Relaxed crystal structures

KLi3Hg2 (P6/mmm), relaxed in r2SCAN:
{"group": "P6/mmm", "cell": {"a": 6.204, "c": 4.395}, "sites": [["K", "1a", 0, 0, 0], ["Hg", "2c", "1/3", "2/3", 0], ["Li", "3g", 0.5, 0, 0.5]]}

Li3BaHg2 (P6/mmm), relaxed in r2SCAN:
{"group": "P6/mmm", "cell": {"a": 6.1, "c": 4.629}, "sites": [["Ba", "1a", 0, 0, 0], ["Hg", "2c", "1/3", "2/3", 0], ["Li", "3g", 0.5, 0, 0.5]]}

Na3BaHg2 (P6/mmm), relaxed in r2SCAN:
{"group": "P6/mmm", "cell": {"a": 6.425, "c": 5.263}, "sites": [["Ba", "1a", 0, 0, 0], ["Hg", "2c", "1/3", "2/3", 0], ["Na", "3g", 0.5, 0, 0.5]]}

NaLi3Hg2 (P6/mmm), relaxed in r2SCAN:
{"group": "P6/mmm", "cell": {"a": 5.75, "c": 4.517}, "sites": [["Na", "1a", 0, 0, 0], ["Hg", "2c", "1/3", "2/3", 0], ["Li", "3g", 0.5, 0, 0.5]]}

RbNa3Hg2 (P6/mmm), relaxed in r2SCAN:
{"group": "P6/mmm", "cell": {"a": 6.911, "c": 4.989}, "sites": [["Rb", "1a", 0, 0, 0], ["Hg", "2c", "1/3", "2/3", 0], ["Na", "3g", 0.5, 0, 0.5]]}

Li3RaHg2 (P6/mmm), relaxed in r2SCAN:
{"group": "P6/mmm", "cell": {"a": 6.236, "c": 4.629}, "sites": [["Ra", "1a", 0, 0, 0], ["Hg", "2c", "1/3", "2/3", 0], ["Li", "3g", 0.5, 0, 0.5]]}

Li3BaHg2 (P6/mmm), relaxed in PBEsol:
{"group": "P6/mmm", "cell": {"a": 6.007, "c": 4.574}, "sites": [["Ba", "1a", 0, 0, 0], ["Hg", "2c", "1/3", "2/3", 0], ["Li", "3g", 0.5, 0, 0.5]]}

Li3CaHg2 (P6/mmm), relaxed in PBEsol:
{"group": "P6/mmm", "cell": {"a": 5.578, "c": 4.618}, "sites": [["Ca", "1a", 0, 0, 0], ["Hg", "2c", "1/3", "2/3", 0], ["Li", "3g", 0.5, 0, 0.5]]}

Na3CaHg2 (P6/mmm), relaxed in PBEsol:
{"group": "P6/mmm", "cell": {"a": 5.921, "c": 5.311}, "sites": [["Ca", "1a", 0, 0, 0], ["Hg", "2c", "1/3", "2/3", 0], ["Na", "3g", 0.5, 0, 0.5]]}

KLi2Hg3 (P6/mmm), relaxed in r2SCAN:
{"group": "P6/mmm", "cell": {"a": 6.452, "c": 4.142}, "sites": [["K", "1a", 0, 0, 0], ["Li", "2c", "1/3", "2/3", 0], ["Hg", "3g", 0.5, 0, 0.5]]}

Na3BaTl2 (P6/mmm), relaxed in PBEsol:
{"group": "P6/mmm", "cell": {"a": 6.376, "c": 5.544}, "sites": [["Ba", "1a", 0, 0, 0], ["Tl", "2c", "1/3", "2/3", 0], ["Na", "3g", 0.5, 0, 0.5]]}

Li3BaCd2 (P6/mmm), relaxed in PBEsol:
{"group": "P6/mmm", "cell": {"a": 6.04, "c": 4.72}, "sites": [["Ba", "1a", 0, 0, 0], ["Cd", "2c", "1/3", "2/3", 0], ["Li", "3g", 0.5, 0, 0.5]]}
